Relaxed structures: amorphous Hf77Al18Si5 oxide

A learned potential made each cell by melting and quenching, and DFT then relaxed it at 0 K.

A cell of the glass, with its volume free (Al6Hf26O65Si2), relaxed in r2SCAN+rVV10:
99
Lattice="10.5458 0 0 0 10.5458 0 0 0 10.5458" pbc="T T T"
Si 3.134 9.343 0.127
Hf 1.854 1.804 0.209
O 6.118 4.787 0.246
Hf 4.966 6.55 0.191
O 3.099 7.511 0.421
O 5.849 2.264 0.455
Hf 9.773 4.758 0.576
O 6.893 7.448 0.584
O 10.483 0.999 0.666
O 3.355 2.926 1.23
O 8.503 3.247 1.167
O 0.66 3.481 1.367
O 5.858 10.461 1.367
Al 7.046 1.299 1.563
Hf 5.254 3.784 1.746
O 3.851 5.38 1.687
O 3.22 9.519 1.796
O 9.042 5.985 2.043
O 5.097 7.592 2.262
O 1.298 5.91 2.37
O 8.379 0.663 2.456
O 1.57 1.383 2.454
Hf 10.022 1.86 2.454
Hf 2.283 4.091 2.5
Hf 2.939 7.257 2.493
Hf 7.217 7.168 2.588
O 6.547 5.086 2.84
O 1.175 8.406 2.794
O 6.255 2.265 2.915
O 8.941 8.354 2.877
Hf 5.016 9.545 2.941
Hf 10.357 6.975 3.321
Hf 1.85 10.223 3.473
O 6.807 9.123 3.667
Al 8.497 9.95 3.685
O 4.136 3.475 3.767
O 10.314 0.078 3.87
O 9.212 3.152 3.864
O 3.983 0.563 3.98
Al 5.051 1.988 4.114
O 3.403 8.591 4.127
O 3.369 6.045 4.221
O 1.553 3.67 4.268
Hf 7.692 4.65 4.49
O 7.335 6.668 4.607
O 9.704 5.61 4.695
Al 4.183 4.708 5.029
O 8.248 0.363 5.253
Hf 10.504 3.805 5.339
O 1.01 7.37 5.267
O 1.735 0.066 5.425
O 5.87 4.576 5.615
O 9.18 8.427 5.58
O 5.511 1.537 5.72
Hf 3.04 7.355 5.849
Al 7.5 7.812 5.906
Hf 10.191 0.179 6.043
Hf 3.583 0.604 6.248
O 8.54 4.018 6.266
O 0.112 2.036 6.354
Si 10.468 7.829 6.381
O 6.531 9.194 6.414
O 4.993 7.115 6.472
O 3.474 5.025 6.642
O 3.433 9.141 6.75
Hf 6.972 0.602 6.905
O 2.74 2.114 7.017
O 0.629 4.275 7.314
O 0.406 9.107 7.271
O 7.686 6.823 7.376
O 10.199 6.75 7.538
Hf 5.462 5.434 7.557
O 8.885 0.482 7.68
O 4.912 0.225 7.829
Al 1.186 2.454 7.799
Hf 5.099 8.708 7.826
Hf 9.021 5.056 7.903
O 2.257 7.089 7.857
O 7.039 4.501 8.329
O 6.55 1.882 8.492
Hf 2.263 5.066 8.48
O 0.709 1.145 8.882
O 5.784 7.037 8.9
O 6.854 9.563 8.92
Hf 0.791 7.764 9.132
O 4.13 5.276 9.166
O 1.965 3.254 9.323
O 9.315 3.627 9.331
Hf 7.768 7.713 9.364
Hf 9.556 0.262 9.588
O 9.527 8.767 9.651
Hf 5.596 0.48 9.834
Hf 7.322 3.193 9.847
O 8.846 6.071 9.785
O 4.546 9.047 9.847
O 0.921 5.865 9.869
O 1.628 9.298 10.05
O 3.412 0.534 10.364
O 7.838 1.006 10.426

A cell of the glass, with its volume free (Al6Hf27O65Si), relaxed in r2SCAN+rVV10:
99
Lattice="10.7213 0 0 0 10.7213 0 0 0 10.7213" pbc="T T T"
O 6.771 1.891 0.119
O 10.635 8.024 0.087
Hf 8.029 6.044 0.243
O 2.369 7.355 0.302
O 4.843 9.254 0.377
O 1.923 10.092 0.434
Hf 0.762 3.308 0.53
O 4.643 3.856 0.541
Al 6.459 8.496 0.604
O 7.411 4.21 0.685
O 6.157 6.81 1.077
O 8.749 0.812 1.198
O 0.689 5.321 1.221
O 4.446 1.071 1.438
Hf 1.233 8.689 1.725
O 6.803 9.672 1.837
Hf 7.784 2.491 1.867
O 9.714 3.465 1.883
O 8.909 6.12 2.049
Hf 4.106 3.015 2.154
O 2.047 3.289 2.152
Hf 4.781 10.052 2.399
Al 5.256 6.311 2.505
O 10.387 9.383 2.613
O 3.862 5.241 2.675
O 6.042 3.191 2.823
Si 9.392 4.809 2.803
Hf 8.613 10.259 2.765
Hf 1.843 5.251 2.92
O 2.875 9.597 2.899
O 1.896 7.261 3.207
O 4.916 7.953 3.198
O 7.561 1.153 3.431
O 8.256 4.113 3.815
O 6.289 5.871 3.887
O 10.471 5.122 4.005
O 5.093 0.183 4.135
O 7.594 9.046 4.186
O 4.081 2.777 4.387
Hf 3.303 8.259 4.452
Hf 6.24 3.897 4.705
O 2.026 4.66 4.828
O 9.212 0.014 4.991
Hf 6.598 7.506 5.03
O 1.585 1.345 5.114
Hf 6.906 0.298 5.241
Hf 3.53 0.975 5.441
Al 9.26 4.501 5.36
Al 3.316 3.825 5.705
O 8.441 6.977 5.671
O 2.743 9.74 5.731
O 6.842 2.234 5.786
O 4.801 4.832 5.826
O 0.317 7.686 5.751
O 4.961 8.422 5.752
O 9.623 2.865 5.889
Hf 9.259 8.866 6.008
O 2.829 7.053 6.069
Hf 10.693 1.187 6.238
O 7.686 4.493 6.337
Hf 1.098 5.822 6.296
O 5.227 0.28 6.567
O 7.334 9.485 6.624
O 3.473 2.418 6.815
O 10.019 5.249 6.845
O 0.059 9.956 6.845
Al 8.107 2.708 6.99
Hf 1.583 8.681 7.013
O 6.325 6.846 7.084
O 2.542 4.679 7.209
Hf 4.387 6.137 7.379
O 8.878 1.162 7.577
Hf 8.272 6.138 7.686
Hf 5.55 9.425 7.658
O 1.177 1.626 7.932
O 9.139 8.02 7.987
O 1.325 6.903 8.167
O 4.18 7.903 8.425
O 7.561 2.926 8.666
Hf 2.893 3.142 8.66
O 4.445 4.752 8.769
O 1.673 9.555 8.771
O 4.122 10.391 8.881
O 4.711 2.29 9.156
O 6.996 5.587 9.216
O 6.729 10.477 9.241
Hf 0.895 0.565 9.625
Hf 8.397 1.159 9.578
O 9.544 5.907 9.593
O 9.767 10.321 9.619
O 1.463 4.377 9.672
Al 9.403 8.623 9.658
Hf 6.047 3.831 9.811
Hf 3.158 8.847 9.933
Hf 0.814 6.303 10.049
Hf 5.183 0.72 10.21
O 10.229 2.083 10.192
O 2.163 2.027 10.359
O 7.889 8.121 10.43

A cell of the glass, with its volume free (Al6Hf26O65Si2), relaxed in r2SCAN+rVV10:
99
Lattice="10.6687 0 0 0 10.6687 0 0 0 10.6687" pbc="T T T"
O 6.351 8.041 0.029
O 4.192 5.139 0.225
Hf 4.425 8.954 0.218
O 5.306 0.042 0.253
O 9.067 6.431 0.291
O 7.026 3.878 0.518
O 9.035 1.992 0.574
O 1.028 6.799 0.597
Hf 1.398 8.782 0.675
Al 2.607 5.842 0.896
Si 5.041 1.368 1.074
Al 5.734 4.97 1.127
O 3.291 7.506 1.143
O 8.335 10.003 1.206
O 10.374 4.43 1.345
O 0.963 2.258 1.758
O 2.844 9.756 1.806
Al 7.879 2.538 1.86
Hf 7.197 8.421 1.861
O 0.362 10.087 1.876
O 6.263 1.774 2.047
O 3.801 1.439 2.136
Hf 8.912 5.85 2.121
O 6.736 6.206 2.056
O 5.306 8.931 2.281
O 5.157 4.13 2.547
O 2.395 5.099 2.518
O 8.987 7.837 2.579
Hf 1.841 0.694 2.747
O 8.103 3.997 3.022
Hf 0.77 3.979 3.069
O 8.622 1.427 3.22
Hf 9.449 10.131 3.163
Hf 3.7 8.579 3.431
O 10.418 5.809 3.547
Hf 4.511 2.597 3.74
O 2.318 2.586 3.807
O 4.484 6.646 3.77
O 7.537 9.55 3.776
Hf 5.957 5.297 4.064
Al 2.979 5.724 4.109
O 2.083 7.379 4.088
O 0.311 0.596 4.154
O 2.673 10.18 4.297
Al 0.323 7.187 4.483
O 10.483 8.888 4.518
O 10.55 3.058 4.635
Hf 8.52 2.832 4.692
O 7.266 6.716 4.705
O 6.296 2.977 4.798
O 4.115 4.395 4.764
O 1.729 4.958 5.171
O 4.839 8.863 5.188
Hf 6.908 8.639 5.4
Hf 1.115 10.12 5.615
O 3.843 2.056 5.658
Hf 1.856 2.857 5.823
O 8.804 4.391 6.039
O 5.981 5.12 6.167
O 0.264 6.997 6.262
O 8.543 7.96 6.413
O 8.417 1.661 6.528
Hf 4.923 3.501 6.628
O 1.23 1.21 6.736
Hf 7.685 5.912 6.727
O 6.858 10.095 6.978
O 6.061 7.503 7.065
Hf 4.095 8.395 7.065
O 2.64 9.774 7.145
O 0.539 3.853 7.183
Hf 1.46 5.678 7.153
O 3.132 6.728 7.176
Si 7.199 0.939 7.39
O 0.129 9.674 7.391
O 5.919 1.925 7.502
O 2.978 3.832 7.457
Hf 9.499 3.167 7.794
Hf 9.864 7.995 7.894
O 7.731 4.074 8.218
O 8.158 6.742 8.52
Hf 1.466 0.126 8.626
O 5.139 4.095 8.627
O 0.374 6.52 8.728
Hf 6.87 8.277 8.771
O 4.855 8.824 8.858
O 7.649 1.182 8.992
O 10.324 1.521 9.027
O 8.538 9.321 8.97
Hf 6.608 3.026 9.421
O 9.994 4.165 9.482
O 2.097 1.938 9.644
Hf 3.367 3.59 9.561
O 2.617 9.533 9.904
O 0.182 9.801 9.99
Hf 9.089 0.166 10.206
Al 10.543 5.72 10.321
O 1.775 4.54 10.377
O 4.8 2.448 10.528
Hf 0.302 2.825 10.626
